Relaxed surfaces of Cs3SbI (C2/m)

Miller indices refer to the conventional cell with roughly a = 12.6 Å, b = 6.4 Å, c = 14.9 Å, beta = 108.7°. A slab's termination, or an adsorbate's site, needn't be the most stable one. Unless it was free, the lattice is the bulk crystal's, which may come from another functional.

A (110) slab with CO added as an adsorbate (1 C, 12 Cs, 4 I, 1 O and 4 Sb atoms), relaxed in r2SCAN+rVV10 with the first 10 atoms held:
22
Lattice="6.9163 0 0 2.8297 13.9134 0 0 0 25.8736" pbc="T T F"
Cs 6.341 0.776 6.708
Cs 4.463 11.215 7.201
I 6.945 4.346 8.033
Sb 3.204 0.331 8.673
Cs 7.346 8.087 8.725
Sb 7.732 11.891 9.034
Cs 3.49 4.047 9.417
I 3.852 7.895 10.168
Cs 6.789 1.246 10.538
Cs 4.237 11.561 10.942
Cs 6.658 13.835 12.411
Cs 8.183 10.195 12.892
I 4.199 3.527 13.375
Cs 4.516 7.397 14.02
Sb 3.167 13.466 14.152
Sb 4.856 11.212 14.752
Cs 0.69 3.285 15.023
I 7.974 7.151 15.374
Cs 3.635 0.354 16.172
Cs 8.635 10.906 16.743
C 0.086 0.084 16.965
O 0.677 1.046 17.3

A (110) slab with CO added as an adsorbate (1 C, 12 Cs, 4 I, 1 O and 4 Sb atoms), relaxed in r2SCAN+rVV10 with the first 10 atoms held:
22
Lattice="6.9163 0 0 2.8297 13.9134 0 0 0 25.8736" pbc="T T F"
Cs 6.341 0.776 6.708
Cs 4.463 11.215 7.201
I 6.945 4.346 8.033
Sb 3.204 0.331 8.673
Cs 7.346 8.087 8.725
Sb 7.732 11.891 9.034
Cs 3.49 4.047 9.417
I 3.852 7.895 10.168
Cs 6.789 1.246 10.538
Cs 4.237 11.561 10.942
Cs 6.702 13.753 12.461
Cs 8.227 10.135 12.864
I 4.3 3.497 13.197
Cs 4.583 7.305 13.949
Sb 3.217 13.396 14.345
Cs 0.803 3.281 14.714
Sb 4.858 11.04 14.667
I 8.041 7.052 15.31
Cs 3.686 0.069 16.252
Cs 8.677 10.603 16.776
C 5.325 11.403 17.674
O 4.531 10.846 18.31

A (110) slab with CO added as an adsorbate (1 C, 12 Cs, 4 I, 1 O and 4 Sb atoms), relaxed in r2SCAN+rVV10 with the first 10 atoms held:
22
Lattice="6.9163 0 0 2.8297 13.9134 0 0 0 25.8736" pbc="T T F"
Cs 6.341 0.776 6.708
Cs 4.463 11.215 7.201
I 6.945 4.346 8.033
Sb 3.204 0.331 8.673
Cs 7.346 8.087 8.725
Sb 7.732 11.891 9.034
Cs 3.49 4.047 9.417
I 3.852 7.895 10.168
Cs 6.789 1.246 10.538
Cs 4.237 11.561 10.942
Cs 6.766 13.721 12.508
I 4.611 3.485 13.083
Cs 8.389 9.925 13.127
Cs 5.231 7.177 13.982
Sb 4.952 10.963 14.483
Sb 3.211 13.271 14.486
Cs 1.108 3.089 14.628
I 1.832 6.692 15.431
C 6.414 10.13 16.107
Cs 6.633 13.457 16.484
Cs 2.664 10.011 17.169
O 6.583 10.579 17.227

A (110) slab (12 Cs, 4 I and 4 Sb atoms), relaxed in r2SCAN+rVV10 with the first 10 atoms held:
20
Lattice="6.9163 0 0 2.8297 13.9134 0 0 0 25.8736" pbc="T T F"
Cs 6.341 0.776 6.708
Cs 4.463 11.215 7.201
I 6.945 4.346 8.033
Sb 3.204 0.331 8.673
Cs 7.346 8.087 8.725
Sb 7.732 11.891 9.034
Cs 3.49 4.047 9.417
I 3.852 7.895 10.168
Cs 6.789 1.246 10.538
Cs 4.237 11.561 10.942
Cs 6.703 13.746 12.431
Cs 8.235 10.141 12.831
I 4.257 3.501 13.202
Cs 4.614 7.346 13.952
Sb 3.204 13.411 14.339
Cs 0.761 3.302 14.648
Sb 4.904 11.059 14.698
I 8.075 7.041 15.335
Cs 3.641 0.167 16.178
Cs 8.685 10.613 16.666

A (110) slab (12 Cs, 4 I and 4 Sb atoms), relaxed in HSE06+D4 with the first 10 atoms held:
20
Lattice="6.9163 0 0 2.8297 13.9134 0 0 0 25.8736" pbc="T T F"
Cs 6.341 0.776 6.708
Cs 4.463 11.215 7.201
I 6.945 4.346 8.033
Sb 3.204 0.331 8.673
Cs 7.346 8.087 8.725
Sb 7.732 11.891 9.034
Cs 3.49 4.047 9.417
I 3.852 7.895 10.168
Cs 6.789 1.246 10.538
Cs 4.237 11.561 10.942
Cs 6.665 13.802 12.442
Cs 8.189 10.19 12.845
I 4.19 3.54 13.248
Cs 4.616 7.376 13.965
Sb 3.17 13.424 14.332
Cs 0.693 3.321 14.702
Sb 4.875 11.098 14.703
I 8.082 7.069 15.332
Cs 3.586 0.162 16.224
Cs 8.735 10.626 16.708

A (110) slab with CO added as an adsorbate (1 C, 12 Cs, 4 I, 1 O and 4 Sb atoms), relaxed in HSE06+D4 with the first 10 atoms held:
22
Lattice="6.9163 0 0 2.8297 13.9134 0 0 0 25.8736" pbc="T T F"
Cs 6.341 0.776 6.708
Cs 4.463 11.215 7.201
I 6.945 4.346 8.033
Sb 3.204 0.331 8.673
Cs 7.346 8.087 8.725
Sb 7.732 11.891 9.034
Cs 3.49 4.047 9.417
I 3.852 7.895 10.168
Cs 6.789 1.246 10.538
Cs 4.237 11.561 10.942
Cs 6.647 13.833 12.46
Cs 8.17 10.175 12.903
I 3.961 3.545 13.349
Cs 4.498 7.358 14.016
Sb 3.19 13.449 14.254
Sb 4.846 11.147 14.699
Cs 7.347 3.288 14.956
I 7.962 7.148 15.413
Cs 3.457 0.272 16.334
C 6.87 0.632 16.862
Cs 8.793 10.784 16.855
O 3.081 13.807 17.716
